Relaxed crystal structures

Pb7Fe7F34 (P-1), relaxed in r2SCAN+U:
{"group": "P-1", "cell": {"a": 7.637, "b": 9.897, "c": 9.918, "alpha": 69.02, "beta": 79.92, "gamma": 79.88}, "sites": [["Pb", "1a", 0, 0, 0], ["Pb", "2i", 0.0962, 0.7389, 0.7423], ["Pb", "2i", 0.2934, 0.1613, 0.5448], ["Pb", "2i", 0.2982, 0.548, 0.1597], ["Fe", "1h", 0.5, 0.5, 0.5], ["Fe", "2i", 0.1984, 0.8639, 0.3504], ["Fe", "2i", 0.1994, 0.3544, 0.8619], ["Fe", "2i", 0.4648, 0.1663, 0.1642], ["F", "2i", 0.0025, 0.0088, 0.2605], ["F", "2i", 0.0114, 0.4925, 0.7583], ["F", "2i", 0.0181, 0.2532, 0.0137], ["F", "2i", 0.0202, 0.7542, 0.4952], ["F", "2i", 0.1833, 0.7784, 0.2089], ["F", "2i", 0.1901, 0.489, 0.9639], ["F", "2i", 0.1954, 0.2097, 0.7782], ["F", "2i", 0.1958, 0.9657, 0.4827], ["F", "2i", 0.2279, 0.2505, 0.2469], ["F", "2i", 0.2979, 0.897, 0.9], ["F", "2i", 0.3202, 0.428, 0.4221], ["F", "2i", 0.3732, 0.9833, 0.2104], ["F", "2i", 0.3741, 0.4583, 0.7135], ["F", "2i", 0.3898, 0.7221, 0.4381], ["F", "2i", 0.3938, 0.2322, 0.9703], ["F", "2i", 0.4628, 0.6443, 0.8796], ["F", "2i", 0.4674, 0.8934, 0.6432]]}

CsFe2F6 (Imma), relaxed in HSE06:
{"group": "Imma", "cell": {"a": 7.34, "b": 7.544, "c": 10.648}, "sites": [["Cs", "4e", 0, 0.25, 0.6224], ["Fe", "4a", 0, 0, 0], ["Fe", "4c", 0.25, 0.25, 0.25], ["F", "4e", 0, 0.25, 0.9476], ["F", "4e", 0, 0.25, 0.3222], ["F", "16j", 0.1867, 0.0439, 0.1223]]}

Li2FeF4 (C2), relaxed in r2SCAN+U:
{"group": "C2", "cell": {"a": 11.913, "b": 11.922, "c": 8.508, "beta": 89.02}, "sites": [["Fe", "2b", 0, 0, 0.5], ["Fe", "2a", 0, 0.2586, 0], ["Fe", "4c", 0.243, 0.7506, 0.0023], ["Fe", "4c", 0.1205, 0.8676, 0.748], ["Fe", "4c", 0.1298, 0.1298, 0.7405], ["Li", "2b", 0, 0.4989, 0.5], ["Li", "2a", 0, 0.7341, 0], ["Li", "4c", 0.3735, 0.8929, 0.2696], ["Li", "4c", 0.3822, 0.1104, 0.2644], ["Li", "4c", 0.2683, 0.0005, 0.4804], ["Li", "4c", 0.1379, -0.0017, 0.1323], ["Li", "4c", 0.381, 0.2389, 0.6188], ["Li", "4c", 0.3734, 0.7623, 0.6178], ["Li", "4c", 0.6172, 0.0035, 0.1316], ["F", "4c", 0.259, 0.002, 0.2576], ["F", "4c", 0.1204, 0.8731, 0.9954], ["F", "4c", 0.1244, 0.1299, 0.9926], ["F", "4c", 0.9981, 0.0039, 0.2516], ["F", "4c", 0.5076, 0.2482, 0.7621], ["F", "4c", 0.3741, 0.1171, 0.4909], ["F", "4c", 0.3801, 0.3786, 0.4981], ["F", "4c", 0.2491, 0.2525, 0.7515], ["F", "4c", 0.5078, 0.7483, 0.7626], ["F", "4c", 0.3809, 0.624, 0.5006], ["F", "4c", 0.3732, 0.8825, 0.4899], ["F", "4c", 0.2491, 0.752, 0.7567], ["F", "4c", 0.7648, -0.0016, 0.2561], ["F", "4c", 0.6329, 0.8694, 0.9999], ["F", "4c", 0.627, 0.1328, 1.0001], ["F", "4c", 0.4927, -0.004, 0.2535]]}

Li2FeF4 (C2), relaxed in r2SCAN+U:
{"group": "I2", "cell": {"a": 13.353, "b": 8.382, "c": 13.332, "beta": 90.29}, "sites": [["Fe", "4c", 0.1001, 0.8839, 0.9539], ["Fe", "4c", 0.3037, 0.8677, 0.8522], ["Fe", "4c", 0.9542, 0.6346, 0.3998], ["Fe", "4c", 0.853, 0.6166, 0.195], ["Fe", "4c", 0.2011, 0.375, 0.1508], ["Li", "4c", 0.0458, 0.1363, 0.1109], ["Li", "4c", 0.2604, 0.62, 0.0142], ["Li", "4c", 0.1022, 0.8974, 0.4504], ["Li", "4c", 0.012, 0.3586, 0.2494], ["Li", "4c", 0.1382, 0.1244, 0.3058], ["Li", "2a", 0, 0.4884, 0], ["Li", "2b", 0, 0.2381, 0.5], ["Li", "4c", 0.1967, 0.2541, 0.909], ["Li", "4c", 0.1091, 0.7548, 0.203], ["Li", "4c", 0.9114, 0.0061, 0.3043], ["Li", "4c", 0.2022, 0.5032, 0.3917], ["F", "4c", 0.1038, 0.6406, 0.9534], ["F", "4c", 0.0472, 0.37, 0.1078], ["F", "4c", 0.0949, 0.1167, 0.9528], ["F", "4c", 0.3013, 0.1197, 0.8471], ["F", "4c", 0.2532, 0.3893, 0.0019], ["F", "4c", 0.1507, 0.37, 0.7917], ["F", "4c", 0.0477, 0.8825, 0.1], ["F", "4c", 0.1472, 0.8833, 0.3093], ["F", "4c", 0.2069, 0.6172, 0.1483], ["F", "4c", 0.9937, 0.6192, 0.2464], ["F", "4c", 0.952, 0.3913, 0.3951], ["F", "4c", 0.105, 0.1222, 0.45], ["F", "4c", 0.953, 0.8674, 0.4066], ["F", "4c", 0.8483, 0.8693, 0.1987], ["F", "4c", 0.004, 0.1363, 0.2489], ["F", "4c", 0.7914, 0.1209, 0.3501], ["F", "4c", 0.1003, 0.6312, 0.4531], ["F", "4c", 0.3083, 0.6354, 0.3496], ["F", "4c", 0.1459, 0.3698, 0.297], ["F", "4c", 0.2466, 0.3682, 0.5066]]}

Li3FeF5 (I41), relaxed in r2SCAN+U:
{"group": "I4_1", "cell": {"a": 13.162, "c": 8.261}, "sites": [["Fe", "8b", 0.9546, 0.0973, 0.878], ["Fe", "8b", 0.8469, 0.3016, 0.8704], ["Li", "8b", 0.9598, 0.0939, 0.372], ["Li", "8b", 0.114, 0.0551, 0.135], ["Li", "8b", 0.008, 0.2439, 0.1482], ["Li", "8b", 0.012, 0.256, 0.6128], ["Li", "8b", 0.1479, 0.1917, 0.3967], ["Li", "8b", 0.1625, 0.2106, 0.8809], ["F", "8b", 0.9631, 0.1002, 0.119], ["F", "8b", 0.9535, 0.1109, 0.6356], ["F", "8b", 0.8546, 0.3024, 0.1219], ["F", "8b", 0.8606, 0.2939, 0.625], ["F", "8b", 0.1001, 0.0447, 0.3594], ["F", "8b", 0.1077, 0.0494, 0.8963], ["F", "8b", 0.0133, 0.2398, 0.3792], ["F", "8b", -0.0058, 0.2505, 0.8828], ["F", "8b", 0.1508, 0.2009, 0.122], ["F", "8b", 0.1515, 0.2151, 0.6411]]}

Li3ZnF5 (I41), no spin, relaxed in r2SCAN+U:
{"group": "I4_1", "cell": {"a": 13.073, "c": 8.224}, "sites": [["Zn", "8b", 0.9565, 0.0996, 0.878], ["Zn", "8b", 0.8482, 0.3049, 0.8669], ["Li", "8b", 0.9591, 0.0945, 0.3716], ["Li", "8b", 0.111, 0.0497, 0.134], ["Li", "8b", 0.0078, 0.2424, 0.1438], ["Li", "8b", 0.0109, 0.2562, 0.6116], ["Li", "8b", 0.1471, 0.1928, 0.3912], ["Li", "8b", 0.1612, 0.2142, 0.879], ["F", "8b", 0.9617, 0.0995, 0.1206], ["F", "8b", 0.9513, 0.112, 0.6333], ["F", "8b", 0.8483, 0.3074, 0.1128], ["F", "8b", 0.8602, 0.2972, 0.632], ["F", "8b", 0.0999, 0.0457, 0.3601], ["F", "8b", 0.1018, 0.0436, 0.8902], ["F", "8b", 0.0117, 0.2423, 0.3755], ["F", "8b", -0.0037, 0.2466, 0.8857], ["F", "8b", 0.1506, 0.2009, 0.1191], ["F", "8b", 0.1506, 0.215, 0.6391]]}

Li9Fe5F20 (C2), relaxed in r2SCAN+U:
{"group": "I2", "cell": {"a": 13.377, "b": 8.381, "c": 13.364, "beta": 89.78}, "sites": [["Fe", "4c", 0.1008, 0.8839, 0.9543], ["Fe", "4c", 0.3054, 0.8672, 0.8532], ["Fe", "4c", 0.9527, 0.6363, 0.3987], ["Fe", "4c", 0.8504, 0.6095, 0.1923], ["Fe", "4c", 0.2025, 0.3761, 0.1505], ["Li", "4c", 0.0392, 0.1327, 0.1022], ["Li", "4c", 0.2638, 0.6257, 0.0127], ["Li", "4c", 0.0974, 0.8992, 0.4556], ["Li", "4c", 0.0039, 0.3547, 0.2509], ["Li", "4c", 0.1353, 0.122, 0.3031], ["Li", "2a", 0, 0.4893, 0], ["Li", "2b", 0, 0.2402, 0.5], ["Li", "4c", 0.1033, 0.7491, 0.2011], ["Li", "4c", 0.9075, 0.0054, 0.2987], ["Li", "4c", 0.2006, 0.5077, 0.3973], ["F", "4c", 0.1059, 0.6378, 0.9561], ["F", "4c", 0.0617, 0.374, 0.1087], ["F", "4c", 0.0891, 0.1103, 0.9618], ["F", "4c", 0.3094, 0.1128, 0.8422], ["F", "4c", 0.2572, 0.3964, 0.0207], ["F", "4c", 0.1356, 0.37, 0.7823], ["F", "4c", 0.0474, 0.8746, 0.1015], ["F", "4c", 0.1596, 0.8822, 0.3009], ["F", "4c", 0.206, 0.6114, 0.1528], ["F", "4c", 0.9945, 0.6192, 0.246], ["F", "4c", 0.9564, 0.391, 0.3985], ["F", "4c", 0.1035, 0.1235, 0.4434], ["F", "4c", 0.956, 0.8726, 0.405], ["F", "4c", 0.8465, 0.865, 0.1964], ["F", "4c", 0.0081, 0.1316, 0.2455], ["F", "4c", 0.7923, 0.1181, 0.3593], ["F", "4c", 0.099, 0.6393, 0.4516], ["F", "4c", 0.3026, 0.6454, 0.3457], ["F", "4c", 0.1506, 0.3746, 0.2886], ["F", "4c", 0.2449, 0.365, 0.5034]]}

Li2FeF4 (P41), relaxed in r2SCAN+U:
{"group": "P4_1", "cell": {"a": 5.916, "c": 8.438}, "sites": [["Li", "4a", 0.0016, 0.2235, 0], ["Li", "4a", 0.2458, 0.249, 0.3706], ["Fe", "4a", 0.2337, 0.4976, 0.7447], ["F", "4a", 0.0028, 0.759, 0.7339], ["F", "4a", 0.0086, 0.2501, 0.7556], ["F", "4a", 0.2386, 0.5175, 0.4959], ["F", "4a", 0.2587, 0.4773, 0.9968]]}

Li2ZnF4 (Cmmm), no spin, relaxed in r2SCAN+U:
{"group": "Cmmm", "cell": {"a": 5.73, "b": 8.433, "c": 2.994}, "sites": [["Li", "4e", 0.25, 0.25, 0], ["Zn", "2c", 0.5, 0, 0.5], ["F", "4g", 0.266, 0, 0], ["F", "4j", 0, 0.2629, 0.5]]}
